Relaxed structures: P63mc InN(11-20) on P63/mmc YCuO2(11-20)

2 cells of InN(11-20) on 1 of YCuO2(11-20), with [1-100] along [1-100]; the film is strained by −0.6% and −0.9% in the plane and +0.8% along its normal. The learned potential PET-MAD placed the film on the substrate, for up to three pairs of terminations. DFT then relaxed up to 6 Å on each side of the interface, with the rest of the substrate held and the rest of the film rigid, and the same atoms of each slab alone.

The interface (22 Cu, 52 In, 52 N, 44 O and 22 Y atoms), relaxed in r2SCAN+rVV10:
192
Lattice="6.0948 0 0 0 11.3472 0 0 0 56" pbc="T T F"
O 4.213 1.042 7.558
O 4.219 4.618 7.568
Y 6.092 5.678 7.624
O 1.883 6.714 7.56
O 1.874 10.29 7.571
Y 6.092 11.343 7.627
Cu 4.247 2.83 7.664
Cu 1.859 8.502 7.667
Y 3.046 0 9.127
Y 3.046 5.668 9.127
O 0.992 1.038 9.224
O 0.99 4.637 9.225
O 5.099 6.71 9.226
O 5.1 10.308 9.23
Cu 0.941 2.838 9.265
Cu 5.145 8.509 9.27
Y 0 0.001 11.019
O 4.061 1.022 10.973
Cu 4.072 2.836 10.958
O 4.062 4.65 10.976
Y 6.094 5.674 11.018
O 2.033 6.694 10.973
Cu 2.027 8.509 10.957
O 2.033 10.323 10.975
Y 3.047 0 12.736
O 1.016 1.024 12.736
Cu 1.016 2.837 12.736
O 1.016 4.649 12.736
Y 3.047 5.674 12.736
O 5.079 6.698 12.736
Cu 5.079 8.51 12.736
O 5.079 10.323 12.736
Y 0 0 14.495
O 4.063 1.024 14.495
Cu 4.063 2.837 14.495
O 4.063 4.649 14.495
Y 0 5.674 14.495
O 2.032 6.698 14.495
Cu 2.032 8.51 14.495
O 2.032 10.323 14.495
Y 3.047 0 16.255
O 1.016 1.024 16.255
Cu 1.016 2.837 16.255
O 1.016 4.649 16.255
Y 3.047 5.674 16.255
O 5.079 6.698 16.255
Cu 5.079 8.51 16.255
O 5.079 10.323 16.255
Y 0 0 18.014
O 4.063 1.024 18.014
Cu 4.063 2.837 18.014
O 4.063 4.649 18.014
Y 0 5.674 18.014
O 2.032 6.698 18.014
Cu 2.032 8.51 18.014
O 2.032 10.323 18.014
Y 3.047 0 19.773
O 1.016 1.024 19.773
Cu 1.016 2.837 19.773
O 1.016 4.649 19.773
Y 3.047 5.674 19.773
O 5.079 6.698 19.773
Cu 5.079 8.51 19.773
O 5.079 10.323 19.773
Y 6.043 0.054 21.51
O 4.091 4.636 21.525
Y 0.033 5.639 21.515
O 2.062 6.695 21.542
Cu 1.987 8.491 21.481
O 1.937 10.291 21.48
O 3.978 0.999 21.582
Cu 4.017 2.817 21.588
O 0.999 1.064 23.27
Cu 1.113 2.865 23.253
O 1.141 4.669 23.279
Y 3.155 5.679 23.326
O 5.185 6.77 23.268
Cu 5.148 8.56 23.271
O 5.045 10.35 23.295
Y 2.928 11.166 23.329
O 4.416 4.543 24.701
Cu 3.97 2.775 24.949
Y 0.115 5.778 24.943
Y 6.03 0.115 24.952
O 3.795 0.92 25.017
O 1.713 10.227 25.041
O 2.25 6.538 25.321
Cu 2.08 8.444 25.47
In 3.413 5.526 26.915
N 3.509 9.102 26.924
In 3.43 11.239 26.939
N 3.309 3.406 27.025
N 5.448 6.262 27.036
N 5.542 0.574 27.138
In 5.454 8.368 27.158
In 5.245 2.645 27.334
N 2.45 6.257 28.744
In 2.52 8.41 28.74
N 2.475 0.574 28.75
In 2.377 2.741 28.8
N 0.363 3.46 28.847
In 0.401 5.617 28.796
N 0.474 9.073 28.823
In 0.449 11.224 28.846
In 3.445 5.581 30.544
N 5.513 0.587 30.601
In 5.466 2.744 30.637
N 3.429 3.417 30.577
N 5.494 6.25 30.592
In 5.512 8.403 30.605
N 3.473 9.087 30.567
In 3.473 11.248 30.559
N 2.472 0.579 32.361
In 2.467 2.74 32.361
N 0.425 3.416 32.361
In 0.426 5.577 32.361
N 2.472 6.252 32.361
In 2.467 8.414 32.361
N 0.425 9.089 32.361
In 0.426 11.251 32.361
N 5.519 0.579 34.145
In 5.515 2.74 34.145
N 3.472 3.416 34.145
In 3.474 5.577 34.145
N 5.519 6.252 34.145
In 5.515 8.414 34.145
N 3.472 9.089 34.145
In 3.474 11.251 34.145
N 2.472 0.579 35.928
In 2.467 2.74 35.929
N 0.425 3.416 35.929
In 0.426 5.577 35.929
N 2.472 6.252 35.928
In 2.467 8.414 35.929
N 0.425 9.089 35.929
In 0.426 11.251 35.929
N 5.519 0.579 37.712
In 5.515 2.74 37.713
N 3.472 3.416 37.713
In 3.474 5.577 37.712
N 5.519 6.252 37.712
In 5.515 8.414 37.713
N 3.472 9.089 37.713
In 3.474 11.251 37.712
N 2.472 0.579 39.496
In 2.467 2.74 39.496
N 0.425 3.416 39.497
In 0.426 5.577 39.496
N 2.472 6.252 39.496
In 2.467 8.414 39.496
N 0.425 9.089 39.497
In 0.426 11.251 39.496
N 5.519 0.579 41.28
In 5.515 2.74 41.28
N 3.472 3.416 41.28
In 3.474 5.577 41.28
N 5.519 6.252 41.28
In 5.515 8.414 41.28
N 3.472 9.089 41.28
In 3.474 11.251 41.28
N 2.472 0.579 43.064
In 2.467 2.74 43.064
N 0.425 3.416 43.064
In 0.426 5.577 43.064
N 2.472 6.252 43.064
In 2.467 8.414 43.064
N 0.425 9.089 43.064
In 0.426 11.251 43.064
In 5.505 2.73 44.818
In 3.484 5.566 44.818
In 5.505 8.403 44.818
In 3.484 11.24 44.818
N 5.528 0.569 44.856
N 3.461 3.405 44.856
N 5.528 6.242 44.856
N 3.461 9.079 44.856
N 2.478 0.578 46.621
N 0.415 3.415 46.621
N 2.478 6.252 46.621
N 0.415 9.089 46.621
In 2.442 2.735 46.665
In 0.451 5.572 46.666
In 2.442 8.408 46.665
In 0.451 11.245 46.666
In 5.316 2.6 48.189
In 3.671 5.435 48.188
In 5.316 8.273 48.189
In 3.671 11.108 48.188
N 5.567 0.574 48.442
N 3.42 3.41 48.442
N 5.567 6.248 48.442
N 3.42 9.083 48.442

The strained slab of P63mc InN(11-20) alone (52 In and 52 N atoms), relaxed in r2SCAN+rVV10:
104
Lattice="6.0948 0 0 0 11.3472 0 0 0 34.56" pbc="T T F"
N 5.564 0.566 6.551
N 3.429 3.402 6.551
N 5.564 6.239 6.551
N 3.429 9.076 6.551
In 5.337 2.603 6.779
In 3.655 5.44 6.779
In 5.337 8.277 6.779
In 3.655 11.114 6.779
In 2.451 2.735 8.33
In 0.447 5.572 8.329
In 2.451 8.409 8.33
In 0.447 11.245 8.33
N 2.475 0.58 8.37
N 0.423 3.417 8.37
N 2.475 6.253 8.37
N 0.423 9.09 8.37
N 5.53 0.57 10.144
N 3.463 3.406 10.145
N 5.53 6.243 10.144
N 3.463 9.08 10.145
In 5.508 2.731 10.165
In 3.485 5.567 10.164
In 5.508 8.405 10.165
In 3.485 11.241 10.164
N 2.474 0.578 11.929
In 2.469 2.739 11.929
N 0.426 3.414 11.93
In 0.428 5.576 11.929
N 2.474 6.251 11.929
In 2.469 8.413 11.929
N 0.426 9.088 11.93
In 0.428 11.25 11.929
N 5.521 0.578 13.713
In 5.516 2.739 13.713
N 3.474 3.414 13.713
In 3.475 5.576 13.713
N 5.521 6.251 13.713
In 5.516 8.413 13.713
N 3.474 9.088 13.713
In 3.475 11.25 13.713
N 2.474 0.578 15.497
In 2.469 2.739 15.497
N 0.426 3.414 15.497
In 0.428 5.576 15.497
N 2.474 6.251 15.497
In 2.469 8.413 15.497
N 0.426 9.088 15.497
In 0.428 11.25 15.497
N 5.521 0.578 17.28
In 5.516 2.739 17.281
N 3.474 3.414 17.281
In 3.475 5.576 17.28
N 5.521 6.251 17.28
In 5.516 8.413 17.281
N 3.474 9.088 17.281
In 3.475 11.25 17.28
N 2.474 0.578 19.064
In 2.469 2.739 19.065
N 0.426 3.414 19.065
In 0.428 5.576 19.064
N 2.474 6.251 19.064
In 2.469 8.413 19.065
N 0.426 9.088 19.065
In 0.428 11.25 19.064
N 5.521 0.578 20.848
In 5.516 2.739 20.848
N 3.474 3.414 20.848
In 3.475 5.576 20.848
N 5.521 6.251 20.848
In 5.516 8.413 20.848
N 3.474 9.088 20.848
In 3.475 11.25 20.848
N 2.474 0.578 22.632
In 2.469 2.739 22.632
N 0.426 3.414 22.632
In 0.428 5.576 22.632
N 2.474 6.251 22.632
In 2.469 8.413 22.632
N 0.426 9.088 22.632
In 0.428 11.25 22.632
N 5.53 0.568 24.424
In 5.506 2.728 24.386
N 3.463 3.404 24.424
In 3.486 5.565 24.386
N 5.53 6.241 24.424
In 5.506 8.402 24.386
N 3.463 9.078 24.424
In 3.486 11.239 24.386
N 2.479 0.577 26.189
In 2.444 2.733 26.233
N 0.417 3.414 26.189
In 0.453 5.571 26.234
N 2.479 6.251 26.189
In 2.444 8.407 26.233
N 0.417 9.088 26.189
In 0.453 11.244 26.234
In 5.318 2.599 27.757
In 3.673 5.433 27.756
In 5.318 8.272 27.757
In 3.673 11.107 27.756
N 5.569 0.573 28.01
N 3.422 3.409 28.01
N 5.569 6.247 28.01
N 3.422 9.082 28.01
